Relaxed point defects in YBiGeO5 (Pbca)

Each is one defect in a periodic cell, named by the atoms that it adds and removes. Nearby atoms may have rearranged, and its site needn't be the most stable one. Unless it was free, the lattice is the bulk crystal's, which may come from another functional.

One Ge vacancy (Bi16Ge15O80Y16, charge -4), loosely relaxed in r2SCAN:
127
Lattice="-10.7029 0 0 0 0 -11.0656 0 -15.2741 0" pbc="T T T"
O -3.574 -13.529 -10.873
O -9.679 -5.665 -10.761
O -4.318 -5.677 -10.789
O -9.046 -13.372 -10.737
O -9.088 -8.576 -10.628
O -3.742 -8.492 -10.646
O -4.325 -1.039 -10.587
O -9.674 -1.049 -10.498
Ge -5.285 -9.129 -10.053
Ge -10.67 -9.115 -9.985
Ge -2.72 -1.473 -9.958
Ge -8.052 -1.483 -9.939
Bi -2.806 -11.839 -9.686
Y -5.262 -14.442 -9.554
Y -8.079 -6.849 -9.528
Y -2.709 -6.804 -9.522
Y -10.604 -14.472 -9.425
Bi -8.303 -11.624 -9.398
Bi -10.463 -3.974 -9.39
Bi -5.126 -3.991 -9.44
O -4.896 -10.707 -9.329
O -3.036 -3.06 -9.159
O -10.337 -10.621 -9.109
O -8.339 -3.06 -9.127
O -6.108 -8.001 -8.969
O -0.715 -7.873 -8.969
O -7.226 -0.322 -8.933
O -1.865 -0.435 -8.834
O -1.308 -13.009 -8.489
O -6.642 -12.917 -8.518
O -6.689 -5.337 -8.459
O -1.331 -5.286 -8.445
O -3.988 -12.98 -8.268
O -9.344 -12.948 -8.101
O -9.363 -5.306 -8.103
O -4.02 -5.312 -8.131
O -2.223 -10.502 -7.718
O -3.432 -7.912 -7.659
O -4.574 -0.34 -7.675
O -8.751 -7.941 -7.642
O -9.878 -0.289 -7.554
O -7.571 -10.646 -7.47
O -5.712 -3.027 -7.435
O -0.368 -2.981 -7.352
Bi -5.447 -11.604 -7.275
Y -5.404 -6.857 -7.104
Y -0.036 -6.835 -7.08
Bi -7.772 -4.015 -7.134
Bi -2.468 -3.997 -7.144
Y -2.677 -14.388 -7.029
Y -7.915 -14.336 -7.028
Bi -0.428 -11.667 -7.026
Ge -2.618 -9.127 -6.669
Ge -7.987 -9.149 -6.595
Ge -5.374 -1.465 -6.592
Ge -0.058 -1.402 -6.54
O -6.408 -8.582 -5.99
O -1.057 -8.584 -5.995
O -6.944 -0.948 -5.97
O -6.174 -13.288 -5.94
O -1.921 -12.686 -5.864
O -1.579 -0.801 -5.876
O -6.959 -5.711 -5.812
O -1.639 -5.7 -5.823
O -9.103 -9.654 -5.329
O -3.641 -9.683 -5.328
O -4.307 -2.027 -5.275
O -9.724 -1.866 -5.17
O -3.85 -14.547 -5.08
O -9.593 -6.713 -5.079
O -4.255 -6.749 -5.104
O -8.676 -14.041 -5.019
Ge -5.32 -13.805 -4.468
Ge -8.019 -6.183 -4.454
Ge -2.7 -6.187 -4.468
Bi -8.539 -11.727 -4.076
Y -5.246 -8.575 -3.983
Y -10.582 -8.534 -3.959
Y -8.172 -0.606 -4.006
Bi -2.672 -11.445 -3.938
Bi -10.461 -3.621 -3.903
Bi -5.168 -3.619 -3.9
Y -2.74 -0.766 -3.851
O -4.883 -12.258 -3.714
O -10.562 -12.075 -3.694
O -8.334 -4.606 -3.667
O -3.05 -4.618 -3.676
O -6.224 -14.874 -3.406
O -7.191 -7.324 -3.417
O -1.843 -7.293 -3.416
O -6.658 -9.988 -3.005
O -1.342 -2.375 -2.955
O -1.314 -9.886 -2.882
O -6.722 -2.287 -2.945
O -1.352 -14.835 -2.681
O -9.327 -9.932 -2.616
O -3.985 -9.944 -2.58
O -9.394 -2.337 -2.574
O -4.036 -2.333 -2.581
O -4.537 -7.267 -2.165
O -3.785 -14.853 -2.137
O -9.867 -7.275 -2.132
O -8.822 -15.046 -2.005
O -7.775 -12.319 -1.987
O -5.697 -4.582 -1.86
O -0.33 -4.601 -1.892
O -2.273 -12.254 -1.81
Bi -5.547 -11.274 -1.773
Bi -0.131 -11.29 -1.704
Bi -2.466 -3.672 -1.653
Y -7.936 -8.556 -1.627
Y -2.599 -8.49 -1.585
Bi -7.824 -3.603 -1.643
Y -5.484 -0.799 -1.569
Y -0.087 -0.83 -1.484
Ge -2.447 -13.981 -1.306
Ge -8.025 -13.809 -1.053
Ge -5.375 -6.166 -1.086
Ge -0.004 -6.16 -1.073
O -6.944 -6.703 -0.457
O -1.6 -6.647 -0.47
O -6.445 -14.329 -0.437
O -6.345 -9.566 -0.338
O -7.034 -1.956 -0.257
O -1.7 -1.987 -0.271
O -1.064 -14.407 -0.212
O -1.051 -9.538 -0.248

One Ge vacancy (Bi16Ge15O80Y16, charge -3, atomic moments summing to 0.9 μB), loosely relaxed in r2SCAN:
127
Lattice="-10.7029 0 0 0 0 -11.0656 0 -15.2741 0" pbc="T T T"
O -3.588 -13.496 -10.909
O -9.68 -5.678 -10.753
O -4.319 -5.684 -10.792
O -9.038 -13.357 -10.735
O -3.725 -8.507 -10.654
O -9.088 -8.601 -10.611
O -4.331 -1.035 -10.582
O -9.676 -1.007 -10.485
Ge -5.267 -9.137 -10.051
Ge -10.682 -9.12 -9.994
Ge -8.058 -1.475 -9.935
Ge -2.726 -1.466 -9.947
Bi -2.803 -11.847 -9.678
Y -5.258 -14.448 -9.565
Y -8.074 -6.857 -9.525
Y -2.713 -6.801 -9.521
Y -10.618 -14.448 -9.414
Bi -8.281 -11.615 -9.406
Bi -10.464 -3.977 -9.39
Bi -5.127 -3.992 -9.441
O -4.852 -10.72 -9.337
O -10.351 -10.621 -9.082
O -3.035 -3.05 -9.146
O -8.35 -3.048 -9.121
O -6.089 -8.013 -8.965
O -0.725 -7.881 -8.977
O -7.215 -0.321 -8.931
O -1.895 -0.386 -8.84
O -6.639 -12.912 -8.529
O -6.69 -5.336 -8.459
O -1.331 -5.288 -8.441
O -3.986 -12.99 -8.276
O -1.316 -13.019 -8.342
O -9.34 -12.911 -8.091
O -9.365 -5.305 -8.099
O -4.019 -5.313 -8.132
O -2.198 -10.467 -7.761
O -4.568 -0.333 -7.661
O -8.747 -7.945 -7.64
O -3.435 -7.91 -7.643
O -9.871 -0.269 -7.553
O -7.548 -10.637 -7.486
O -5.712 -3.025 -7.435
O -0.383 -2.957 -7.359
Bi -5.445 -11.602 -7.28
Bi -0.382 -11.561 -7.064
Y -5.406 -6.85 -7.102
Y -0.031 -6.837 -7.083
Bi -7.774 -4.014 -7.133
Bi -2.468 -4.002 -7.138
Y -2.711 -14.391 -7.004
Y -7.902 -14.342 -7.048
Ge -2.607 -9.125 -6.675
Ge -7.982 -9.152 -6.594
Ge -5.372 -1.469 -6.587
Ge -0.055 -1.386 -6.542
O -6.406 -8.584 -5.981
O -1.038 -8.614 -6.005
O -6.939 -0.934 -5.969
O -6.162 -13.289 -5.946
O -1.563 -0.751 -5.872
O -2.079 -12.48 -5.811
O -6.958 -5.71 -5.806
O -1.634 -5.714 -5.817
O -9.111 -9.697 -5.355
O -3.621 -9.708 -5.32
O -4.306 -2.024 -5.267
O -9.725 -1.852 -5.17
O -3.83 -14.543 -5.063
O -4.252 -6.757 -5.096
O -9.585 -6.737 -5.083
O -8.663 -14.016 -5.016
Ge -5.311 -13.812 -4.473
Ge -8.022 -6.181 -4.452
Ge -2.692 -6.199 -4.461
Bi -8.515 -11.852 -4.131
Y -5.273 -8.554 -3.978
Y -10.556 -8.549 -3.968
Y -8.163 -0.622 -4.002
Bi -2.75 -11.386 -3.927
Bi -10.467 -3.618 -3.901
Bi -5.159 -3.634 -3.893
Y -2.74 -0.787 -3.84
O -4.867 -12.248 -3.733
O -10.521 -12.138 -3.719
O -8.346 -4.605 -3.668
O -3.043 -4.64 -3.649
O -6.228 -14.859 -3.405
O -7.198 -7.324 -3.411
O -1.842 -7.328 -3.424
O -6.652 -9.967 -2.976
O -1.332 -9.951 -2.95
O -1.34 -2.376 -2.944
O -6.721 -2.292 -2.95
O -1.353 -14.844 -2.674
O -3.968 -9.977 -2.616
O -9.36 -9.927 -2.594
O -9.394 -2.328 -2.575
O -4.037 -2.348 -2.569
O -3.791 -14.868 -2.144
O -9.87 -7.279 -2.132
O -4.542 -7.306 -2.146
O -8.826 -15.036 -2.016
O -7.76 -12.336 -2.005
O -2.308 -12.264 -1.906
O -5.711 -4.608 -1.872
O -0.325 -4.601 -1.888
Bi -5.588 -11.285 -1.757
Bi -0.102 -11.331 -1.75
Y -7.951 -8.567 -1.617
Y -2.584 -8.488 -1.585
Bi -2.458 -3.671 -1.638
Bi -7.829 -3.608 -1.643
Y -5.486 -0.812 -1.567
Y -0.083 -0.821 -1.472
Ge -2.46 -13.981 -1.327
Ge -5.379 -6.181 -1.082
Ge -0.001 -6.161 -1.073
Ge -8.022 -13.817 -1.048
O -1.598 -6.661 -0.476
O -6.442 -14.332 -0.438
O -6.942 -6.728 -0.448
O -6.344 -9.598 -0.317
O -1.034 -9.563 -0.276
O -1.701 -1.958 -0.261
O -7.052 -1.95 -0.261
O -1.061 -14.322 -0.216

One interstitial O atom (Bi16Ge16O81Y16, charge -2), loosely relaxed in r2SCAN:
129
Lattice="-10.7029 0 0 0 0 -11.0656 0 -15.2741 0" pbc="T T T"
O -3.846 -13.227 -10.864
O -1.256 -12.778 -10.93
O -9.078 -13.33 -10.817
O -9.682 -5.681 -10.792
O -4.323 -5.647 -10.786
O -4.191 -0.936 -10.663
O -9.107 -8.57 -10.602
O -3.759 -8.531 -10.625
O -9.63 -0.909 -10.582
Ge -2.54 -1.394 -10.128
Ge -10.683 -9.098 -9.97
Ge -5.319 -9.107 -9.995
Ge -8.045 -1.441 -9.996
Y -0.094 -14.33 -9.601
Y -5.261 -14.452 -9.515
Bi -2.76 -11.736 -9.513
Y -8.08 -6.784 -9.509
Y -2.742 -6.785 -9.51
Bi -10.474 -3.947 -9.451
Bi -8.279 -11.62 -9.427
Bi -5.083 -3.902 -9.431
O -5.039 -10.671 -9.215
O -8.338 -3.009 -9.182
O -10.372 -10.618 -9.086
O -3.06 -2.908 -9.144
O -6.126 -7.928 -8.96
O -0.784 -7.908 -8.953
O -7.205 -0.332 -8.928
O -1.864 -0.371 -8.844
O -6.694 -12.945 -8.503
O -6.678 -5.282 -8.474
O -1.342 -5.254 -8.504
O -1.362 -12.971 -8.262
O -4.001 -13.005 -8.164
O -9.383 -12.919 -8.137
O -9.358 -5.296 -8.131
O -4.008 -5.273 -8.147
O -8.801 -7.935 -7.668
O -3.444 -7.934 -7.659
O -9.941 -0.262 -7.653
O -4.588 -0.301 -7.63
O -7.645 -10.644 -7.455
O -5.667 -3.03 -7.377
O -0.34 -2.987 -7.431
O -2.308 -10.673 -7.321
Bi -5.516 -11.643 -7.24
Bi -7.797 -3.982 -7.176
Bi -2.454 -3.912 -7.212
Y -7.989 -14.431 -7.12
Bi -0.238 -11.63 -7.056
Y -5.405 -6.787 -7.108
Y -0.057 -6.783 -7.102
Y -2.623 -14.469 -7.042
Ge -7.992 -9.1 -6.628
Ge -2.636 -9.085 -6.594
Ge -5.39 -1.447 -6.584
Ge -0.033 -1.422 -6.608
O -6.429 -8.544 -5.99
O -1.059 -8.537 -5.984
O -6.989 -0.954 -5.994
O -6.364 -13.346 -5.857
O -1.651 -5.685 -5.868
O -1.596 -0.937 -5.914
O -7.005 -5.688 -5.829
O -1.041 -13.332 -5.688
O -9.072 -9.574 -5.297
O -9.681 -1.931 -5.254
O -3.713 -9.484 -5.236
O -4.335 -1.864 -5.206
O -9.089 -14.345 -5.071
O -3.747 -14.302 -5.053
O -9.639 -6.685 -5.079
O -4.301 -6.654 -5.089
Ge -5.335 -13.77 -4.467
Ge -8.056 -6.163 -4.473
Ge -2.699 -6.152 -4.51
Ge -10.643 -13.818 -4.382
Y -10.639 -8.485 -3.964
Y -5.291 -8.451 -3.971
Y -8.085 -0.822 -3.976
Bi -8.252 -11.252 -3.888
Bi -2.887 -11.269 -3.94
Bi -10.487 -3.643 -3.936
Bi -5.091 -3.594 -3.927
Y -2.724 -0.744 -3.872
O -5.025 -12.198 -3.672
O -8.381 -4.606 -3.653
O -2.994 -4.57 -3.727
O -10.276 -12.275 -3.576
O -6.164 -14.919 -3.424
O -7.242 -7.301 -3.414
O -1.897 -7.284 -3.428
O -0.717 -14.986 -3.314
O -1.352 -9.952 -2.935
O -6.661 -9.943 -2.925
O -6.67 -2.311 -2.942
O -1.343 -2.349 -2.905
O -3.992 -9.972 -2.581
O -9.326 -9.904 -2.643
O -9.344 -2.369 -2.623
O -3.993 -2.305 -2.582
O -8.818 -14.986 -2.105
O -3.513 -14.821 -2.116
O -2.213 -12.404 -2.136
O -9.924 -7.318 -2.118
O -4.558 -7.296 -2.122
O -7.649 -12.264 -1.908
O -5.676 -4.602 -1.919
O -0.357 -4.632 -1.935
Bi -5.558 -11.281 -1.626
Y -7.972 -8.472 -1.568
Y -2.608 -8.458 -1.575
Bi -2.455 -3.734 -1.644
Bi -7.757 -3.64 -1.642
Y -5.365 -0.761 -1.571
Bi -0.299 -11.354 -1.539
Y -0.022 -0.97 -1.526
Ge -8.003 -13.811 -1.08
Ge -0.029 -6.165 -1.077
Ge -5.373 -6.149 -1.069
Ge -2.555 -13.771 -0.948
O -6.963 -6.657 -0.466
O -1.621 -6.663 -0.468
O -6.445 -14.355 -0.437
O -1.565 -15.181 -0.322
O -1.055 -9.559 -0.25
O -6.369 -9.544 -0.303
O -6.997 -1.916 -0.298
O -1.454 -2.388 -0.127

One interstitial O atom (Bi16Ge16O81Y16, charge -1, atomic moments summing to 0.9 μB), loosely relaxed in r2SCAN:
129
Lattice="-10.7029 0 0 0 0 -11.0656 0 -15.2741 0" pbc="T T T"
O -3.851 -13.217 -10.862
O -1.241 -12.758 -10.877
O -9.066 -13.34 -10.805
O -9.684 -5.702 -10.768
O -4.333 -5.671 -10.777
O -9.09 -8.597 -10.597
O -3.744 -8.543 -10.63
O -9.638 -0.926 -10.59
O -4.238 -0.915 -10.632
Ge -10.678 -9.108 -9.976
Ge -5.301 -9.112 -9.994
Ge -8.056 -1.455 -9.994
Ge -2.668 -1.464 -10.008
Y -5.29 -14.443 -9.509
Y -0.034 -14.355 -9.544
Y -8.082 -6.807 -9.507
Y -2.734 -6.793 -9.515
Bi -2.798 -11.729 -9.448
Bi -8.286 -11.613 -9.438
Bi -10.472 -3.974 -9.435
Bi -5.128 -3.971 -9.426
O -4.982 -10.667 -9.193
O -8.358 -3.019 -9.171
O -10.377 -10.634 -9.095
O -3.055 -2.998 -9.149
O -6.123 -7.949 -8.956
O -0.776 -7.921 -8.956
O -7.227 -0.327 -8.935
O -1.903 -0.33 -8.906
O -6.701 -12.934 -8.5
O -6.69 -5.305 -8.466
O -1.342 -5.281 -8.477
O -1.363 -12.98 -8.253
O -4.013 -13.001 -8.151
O -9.38 -12.921 -8.131
O -9.364 -5.296 -8.128
O -4.015 -5.3 -8.138
O -8.798 -7.933 -7.654
O -3.441 -7.94 -7.666
O -9.951 -0.278 -7.651
O -4.578 -0.327 -7.646
O -7.653 -10.644 -7.455
O -5.676 -3.051 -7.377
O -0.361 -3.003 -7.434
O -2.307 -10.672 -7.346
Bi -5.547 -11.634 -7.219
Bi -7.8 -3.992 -7.157
Bi -2.458 -3.971 -7.167
Y -7.986 -14.438 -7.116
Bi -0.231 -11.633 -7.055
Y -5.404 -6.809 -7.102
Y -0.056 -6.797 -7.097
Y -2.625 -14.469 -7.038
Ge -7.989 -9.101 -6.619
Ge -2.633 -9.086 -6.605
Ge -5.389 -1.465 -6.591
Ge -0.04 -1.445 -6.607
O -6.417 -8.568 -5.988
O -1.055 -8.553 -5.987
O -6.985 -0.96 -6.002
O -6.358 -13.356 -5.862
O -1.612 -0.951 -5.942
O -7.005 -5.705 -5.833
O -1.652 -5.694 -5.841
O -1.037 -13.335 -5.704
O -9.058 -9.572 -5.279
O -3.714 -9.491 -5.252
O -9.682 -1.943 -5.258
O -4.34 -1.882 -5.209
O -9.077 -14.343 -5.079
O -3.742 -14.313 -5.052
O -9.642 -6.674 -5.074
O -4.296 -6.655 -5.08
Ge -5.331 -13.779 -4.47
Ge -8.054 -6.164 -4.469
Ge -2.703 -6.156 -4.48
Ge -10.636 -13.819 -4.403
Bi -2.899 -11.253 -3.965
Y -10.632 -8.466 -3.968
Y -5.291 -8.449 -3.969
Y -8.075 -0.829 -3.987
Bi -8.234 -11.257 -3.897
Bi -10.472 -3.654 -3.926
Bi -5.101 -3.609 -3.918
Y -2.721 -0.774 -3.9
O -5.025 -12.2 -3.685
O -8.359 -4.598 -3.66
O -2.997 -4.58 -3.681
O -10.277 -12.267 -3.606
O -0.719 -14.996 -3.36
O -6.154 -14.927 -3.423
O -7.245 -7.308 -3.413
O -1.884 -7.288 -3.418
O -1.346 -9.945 -2.96
O -6.668 -9.941 -2.922
O -6.665 -2.314 -2.935
O -1.328 -2.347 -2.924
O -3.995 -9.961 -2.601
O -9.332 -9.919 -2.636
O -9.33 -2.359 -2.634
O -3.993 -2.313 -2.583
O -8.804 -14.974 -2.12
O -3.502 -14.865 -2.11
O -2.247 -12.339 -2.116
O -9.916 -7.312 -2.112
O -4.555 -7.296 -2.125
O -7.656 -12.249 -1.897
O -5.678 -4.6 -1.902
O -0.326 -4.599 -1.893
Bi -5.556 -11.275 -1.63
Bi -0.26 -11.299 -1.613
Y -7.965 -8.471 -1.56
Y -2.606 -8.455 -1.574
Bi -2.447 -3.681 -1.636
Bi -7.764 -3.645 -1.637
Y -10.699 -0.939 -1.563
Y -5.387 -0.784 -1.567
Ge -7.998 -13.805 -1.081
Ge -5.376 -6.157 -1.07
Ge -0.025 -6.159 -1.07
Ge -2.638 -13.718 -1.023
O -6.961 -6.672 -0.462
O -1.619 -6.66 -0.471
O -1.317 -14.806 -0.429
O -6.438 -14.353 -0.446
O -6.358 -9.565 -0.292
O -1.03 -9.559 -0.274
O -7.002 -1.93 -0.289
O -1.59 -2.093 -0.224

One interstitial Y atom (Bi16Ge16O80Y17, charge +3), loosely relaxed in r2SCAN:
129
Lattice="-10.7029 0 0 0 0 -11.0656 0 -15.2741 0" pbc="T T T"
O -3.689 -13.689 -10.869
O -4.375 -5.495 -10.836
O -9.024 -13.395 -10.726
O -9.697 -5.738 -10.724
O -8.965 -8.606 -10.592
O -3.788 -8.305 -10.593
O -9.684 -1.051 -10.579
O -4.378 -1.099 -10.589
Ge -10.523 -9.033 -9.986
Ge -5.373 -9.03 -10.023
Ge -8.077 -1.505 -9.979
Ge -2.742 -1.5 -10.018
Bi -2.83 -12.283 -9.623
Y -2.753 -6.345 -9.615
Y -5.395 -14.615 -9.504
Y -10.595 -14.546 -9.492
Y -8.053 -6.747 -9.472
Bi -8.291 -11.656 -9.449
Bi -10.424 -3.956 -9.424
Bi -5.2 -3.86 -9.371
O -4.628 -10.475 -9.238
Y -2.474 -9.457 -9.243
O -2.994 -3.078 -9.205
O -10.517 -10.612 -9.147
O -8.327 -3.057 -9.132
O -0.826 -7.927 -8.988
O -1.934 -0.326 -8.986
O -6.148 -7.956 -8.895
O -7.333 -0.314 -8.918
O -6.667 -12.895 -8.568
O -1.303 -13.091 -8.373
O -6.681 -5.294 -8.425
O -1.303 -5.239 -8.432
O -4.053 -13.125 -8.198
O -9.375 -12.92 -8.101
O -9.355 -5.307 -8.107
O -4.028 -5.234 -8.103
O -8.871 -8.005 -7.693
O -3.332 -8.016 -7.724
O -4.571 -0.407 -7.663
O -9.919 -0.293 -7.609
O -7.601 -10.638 -7.473
O -2.297 -10.576 -7.351
O -0.309 -3.017 -7.416
O -5.748 -3.035 -7.334
Bi -5.551 -11.625 -7.231
Bi -0.225 -11.682 -7.071
Y -5.391 -6.775 -7.087
Y -0.052 -6.755 -7.069
Bi -7.815 -4.007 -7.091
Bi -2.427 -3.902 -7.13
Y -2.626 -14.572 -7.039
Y -7.988 -14.412 -7.046
Ge -7.994 -9.104 -6.623
Ge -10.698 -1.474 -6.578
Ge -5.414 -1.465 -6.553
Ge -2.659 -9.047 -6.399
O -6.433 -8.542 -5.987
O -1.599 -1.003 -5.975
O -6.97 -0.87 -5.96
O -6.335 -13.258 -5.859
O -1.072 -8.501 -5.896
O -1.05 -13.332 -5.759
O -6.947 -5.703 -5.79
O -1.617 -5.623 -5.826
O -9.051 -9.623 -5.276
O -3.772 -9.628 -5.187
O -4.157 -6.828 -5.153
O -9.652 -1.919 -5.225
O -4.345 -1.935 -5.221
O -3.761 -14.36 -5.092
O -9.6 -6.694 -5.081
O -9.114 -14.266 -5.035
Ge -5.319 -13.79 -4.476
Ge -8.031 -6.152 -4.451
Ge -2.663 -6.137 -4.484
Ge -10.7 -13.791 -4.392
Y -5.326 -8.452 -3.953
Y -2.743 -0.894 -3.978
Bi -8.245 -11.293 -3.88
Y -10.58 -8.441 -3.945
Bi -10.461 -3.641 -3.925
Bi -5.168 -3.646 -3.916
Y -8.09 -0.797 -3.947
Bi -2.902 -11.287 -3.825
O -8.355 -4.583 -3.666
O -3.064 -4.609 -3.668
O -10.391 -12.225 -3.563
O -4.976 -12.24 -3.635
O -6.166 -14.895 -3.412
O -7.25 -7.314 -3.391
O -1.816 -7.246 -3.415
O -0.846 -14.913 -3.344
O -1.329 -2.341 -2.963
O -6.676 -9.983 -2.921
O -1.331 -9.906 -2.866
O -6.703 -2.303 -2.93
O -9.348 -9.956 -2.583
O -4.03 -2.364 -2.596
O -9.364 -2.308 -2.621
O -4 -9.944 -2.533
O -3.473 -15.014 -2.194
O -8.836 -14.948 -2.096
O -9.928 -7.343 -2.051
O -4.56 -7.258 -2.133
O -5.79 -4.608 -1.958
O -0.255 -4.544 -1.879
O -7.7 -12.229 -1.837
O -2.358 -12.247 -1.807
Bi -2.453 -3.641 -1.656
Bi -5.573 -11.316 -1.629
Bi -0.208 -11.243 -1.626
Y -7.934 -8.453 -1.565
Y -2.601 -8.332 -1.639
Bi -7.84 -3.621 -1.637
Y -5.429 -0.853 -1.583
Y -0.046 -0.873 -1.564
Ge -2.557 -13.918 -1.216
Ge -7.994 -13.815 -1.058
Ge -5.402 -6.106 -1.096
Ge -0.004 -6.108 -1.075
O -6.416 -14.357 -0.464
O -1.012 -14.303 -0.452
O -1.638 -6.542 -0.498
O -6.912 -6.729 -0.414
O -6.365 -9.605 -0.278
O -7.027 -1.934 -0.276
O -1.713 -1.898 -0.344
O -1.137 -9.462 -0.115

One interstitial Y atom (Bi16Ge16O80Y17, charge +2, atomic moments summing to 0.9 μB), loosely relaxed in r2SCAN:
129
Lattice="-10.7029 0 0 0 0 -11.0656 0 -15.2741 0" pbc="T T T"
O -9.108 -13.337 -10.771
O -4.354 -5.516 -10.826
O -9.687 -5.692 -10.747
O -9.059 -8.561 -10.601
O -3.84 -8.32 -10.589
O -9.633 -0.996 -10.597
O -4.287 -1.01 -10.649
Ge -10.589 -9.059 -9.953
Ge -5.443 -8.997 -10.009
Ge -8.04 -1.479 -9.98
Ge -2.7 -1.491 -10.017
Bi -2.517 -12.416 -9.783
Y -5.338 -14.543 -9.561
Y -2.757 -6.417 -9.575
Y -10.6 -14.522 -9.482
Y -8.084 -6.734 -9.469
Bi -8.28 -11.628 -9.428
Bi -10.437 -3.932 -9.427
Bi -5.194 -3.869 -9.381
O -4.739 -10.427 -9.196
Y -2.602 -9.568 -9.218
O -3.034 -3.025 -9.151
O -10.451 -10.627 -9.107
O -8.347 -3.024 -9.125
O -1.909 -0.314 -8.975
O -0.893 -7.978 -8.937
O -6.189 -7.898 -8.884
O -7.272 -0.307 -8.92
O -6.626 -12.899 -8.583
O -6.696 -5.271 -8.428
O -1.316 -5.236 -8.439
O -3.937 -13.112 -8.341
O -1.204 -13.107 -8.182
O -9.314 -12.909 -8.08
O -9.367 -5.291 -8.11
O -4.031 -5.235 -8.101
O -8.873 -7.996 -7.686
O -3.382 -8.024 -7.695
O -4.582 -0.354 -7.669
O -9.876 -0.308 -7.637
O -7.52 -10.607 -7.496
O -5.755 -3.013 -7.368
O -0.322 -3.005 -7.423
Bi -5.428 -11.64 -7.327
O -2.247 -10.549 -7.265
Y -7.934 -14.398 -7.06
Y -5.406 -6.762 -7.071
Y -0.053 -6.755 -7.067
Bi -7.821 -3.976 -7.101
Bi -2.432 -3.9 -7.125
Y -2.635 -14.514 -7.036
Bi -0.188 -11.672 -6.994
Ge -7.979 -9.104 -6.631
Ge -10.69 -1.457 -6.596
Ge -5.407 -1.447 -6.579
Ge -2.657 -9.017 -6.371
O -6.447 -8.5 -5.963
O -1.588 -0.969 -6.005
O -6.967 -0.889 -5.958
O -6.32 -13.25 -5.855
O -1.085 -8.438 -5.857
O -6.947 -5.67 -5.78
O -1.607 -5.618 -5.812
O -1.09 -13.261 -5.632
O -9.045 -9.625 -5.291
O -4.334 -1.953 -5.257
O -3.782 -9.591 -5.161
O -9.66 -1.929 -5.236
O -3.77 -14.362 -5.093
O -9.117 -14.28 -5.065
O -4.16 -6.812 -5.143
O -9.594 -6.693 -5.082
Ge -5.327 -13.79 -4.471
Ge -2.657 -6.143 -4.474
Ge -10.681 -13.809 -4.359
Ge -8.029 -6.151 -4.45
Y -2.731 -0.91 -4.01
Y -8.108 -0.799 -3.957
Bi -8.208 -11.289 -3.881
Y -10.575 -8.439 -3.938
Y -5.328 -8.449 -3.936
Bi -10.466 -3.652 -3.924
Bi -5.175 -3.646 -3.922
Bi -2.907 -11.293 -3.843
O -8.367 -4.593 -3.65
O -3.074 -4.611 -3.675
O -4.961 -12.27 -3.58
O -10.303 -12.271 -3.504
O -0.808 -14.995 -3.375
O -6.187 -14.903 -3.42
O -7.25 -7.303 -3.377
O -1.823 -7.246 -3.385
O -1.348 -2.365 -2.955
O -6.666 -9.974 -2.908
O -1.316 -9.916 -2.869
O -6.713 -2.306 -2.929
O -9.336 -9.954 -2.596
O -4.04 -2.372 -2.608
O -9.367 -2.329 -2.619
O -3.988 -9.964 -2.503
O -3.499 -15.051 -2.274
O -8.884 -14.938 -2.128
O -9.928 -7.333 -2.059
O -4.553 -7.264 -2.124
O -5.781 -4.618 -1.951
O -2.246 -12.326 -1.94
O -0.308 -4.577 -1.9
O -7.688 -12.242 -1.85
Bi -2.473 -3.671 -1.657
Bi -5.57 -11.32 -1.589
Bi -0.194 -11.268 -1.631
Y -7.955 -8.451 -1.557
Y -2.605 -8.363 -1.614
Bi -7.833 -3.632 -1.629
Y -0.065 -0.901 -1.562
Y -5.436 -0.842 -1.601
Ge -2.647 -13.934 -1.262
Ge -8.053 -13.814 -1.069
Ge -5.393 -6.116 -1.083
Ge -0.014 -6.118 -1.068
O -1.138 -14.463 -0.49
O -6.516 -14.424 -0.454
O -1.621 -6.589 -0.455
O -6.909 -6.732 -0.402
O -6.432 -9.596 -0.256
O -6.979 -1.979 -0.251
O -1.64 -2.019 -0.278
O -3.918 -13.473 -0.059
O -1.204 -9.52 -0.063
